Relaxed structures: MgBr2 on SbI3

In the stack, the two sheets are strained by up to about 3% to share a cell.

The stack (Br54I42Mg27Sb14), relaxed in r2SCAN+rVV10:
137
Lattice="19.7762 0 0 9.8881 17.1267 0 0 0 24.2907" pbc="T T F"
I 17.364 0.839 7.007
I 1.931 1.672 7.007
I 6.132 2.386 7.007
I 10.3 3.283 7.005
I 14.644 4.12 7.006
I 18.848 4.835 7.006
I 23.015 5.731 7.003
I 7.579 6.568 7.005
I 11.784 7.28 7.006
I 15.95 8.177 7.007
I 20.293 9.013 7.006
I 24.496 9.728 7.006
I 8.887 10.626 7.007
I 13.23 11.458 7.003
I 17.434 12.174 7.006
I 21.601 13.069 7.006
I 25.944 13.907 7.007
I 10.369 14.621 7.006
I 14.538 15.517 7.006
I 18.882 16.353 7.007
I 23.084 17.068 7.003
Sb 4.239 0.818 8.777
Sb 8.475 1.633 8.779
Sb 16.948 3.264 8.776
Sb 21.189 4.082 8.774
Sb 9.888 5.709 8.771
Sb 14.127 6.526 8.778
Sb 22.602 8.156 8.778
Sb 7.062 8.973 8.776
Sb 15.538 10.604 8.777
Sb 19.777 11.418 8.771
Sb 8.476 13.049 8.778
Sb 12.714 13.866 8.777
Sb 21.19 15.5 8.775
Sb 25.425 16.311 8.777
I 19.299 2.515 10.534
I 8.052 4.06 10.537
I 12.227 4.945 10.535
I 9.375 8.122 10.526
I 17.871 9.851 10.546
I 22.081 10.555 10.546
I 19.37 13.851 10.533
I 23.539 14.74 10.548
I 27.725 15.458 10.548
I 12.299 16.282 10.543
I 6.583 0.062 10.556
I 10.787 0.776 10.552
I 15.125 1.619 10.551
I 3.725 3.217 10.55
I 16.435 5.674 10.553
I 20.778 6.503 10.556
I 5.165 7.405 10.556
I 13.717 8.95 10.553
I 6.652 11.4 10.557
I 10.818 12.297 10.555
I 15.016 13.014 10.554
Br 2.508 0.18 14.28
Br 9.095 0.168 14.268
Br 15.693 0.163 14.271
Br 5.803 2.077 14.264
Br 12.398 2.075 14.261
Br 18.984 2.066 14.29
Br 2.501 3.981 14.272
Br 9.109 3.976 14.283
Br 15.69 3.971 14.268
Br 5.806 5.874 14.266
Br 12.398 5.888 14.285
Br 18.985 5.877 14.263
Br 9.097 7.778 14.295
Br 15.694 7.782 14.263
Br 22.287 7.786 14.265
Br 5.802 9.683 14.266
Br 12.39 9.688 14.268
Br 18.997 9.683 14.277
Br 9.098 11.586 14.266
Br 15.694 11.581 14.27
Br 22.285 11.597 14.278
Br 12.399 13.494 14.265
Br 18.981 13.486 14.291
Br 25.58 13.492 14.261
Br 9.109 15.393 14.276
Br 15.69 15.391 14.263
Br 22.275 15.397 14.274
Mg 0.311 0.166 15.793
Mg 6.902 0.167 15.784
Mg 13.495 0.166 15.786
Mg 3.607 2.071 15.787
Mg 10.199 2.069 15.788
Mg 16.789 2.069 15.79
Mg 6.903 3.972 15.788
Mg 13.496 3.973 15.789
Mg 20.087 3.974 15.791
Mg 3.606 5.876 15.785
Mg 10.2 5.875 15.795
Mg 16.79 5.875 15.783
Mg 6.902 7.779 15.791
Mg 13.496 7.779 15.788
Mg 20.088 7.778 15.788
Mg 10.199 9.683 15.791
Mg 16.791 9.681 15.786
Mg 23.383 9.681 15.787
Mg 6.902 11.584 15.782
Mg 13.495 11.586 15.786
Mg 20.088 11.583 15.793
Mg 10.2 13.486 15.786
Mg 16.79 13.487 15.791
Mg 23.384 13.489 15.788
Mg 13.495 15.389 15.787
Mg 20.087 15.392 15.791
Mg 26.679 15.39 15.786
Br 4.705 0.17 17.295
Br 11.297 0.173 17.296
Br 17.887 0.168 17.299
Br 1.409 2.075 17.299
Br 7.999 2.072 17.297
Br 14.591 2.072 17.296
Br 4.704 3.977 17.296
Br 11.298 3.974 17.299
Br 17.888 3.978 17.297
Br 7.998 5.878 17.299
Br 14.595 5.88 17.297
Br 21.184 5.881 17.297
Br 4.704 7.781 17.296
Br 11.298 7.784 17.3
Br 17.888 7.781 17.296
Br 7.999 9.687 17.298
Br 14.591 9.684 17.295
Br 21.186 9.685 17.298
Br 11.297 11.589 17.296
Br 17.887 11.586 17.299
Br 24.481 11.588 17.296
Br 7.999 13.491 17.294
Br 14.593 13.491 17.296
Br 21.185 13.491 17.299
Br 11.297 15.393 17.298
Br 17.887 15.395 17.298
Br 24.48 15.393 17.297
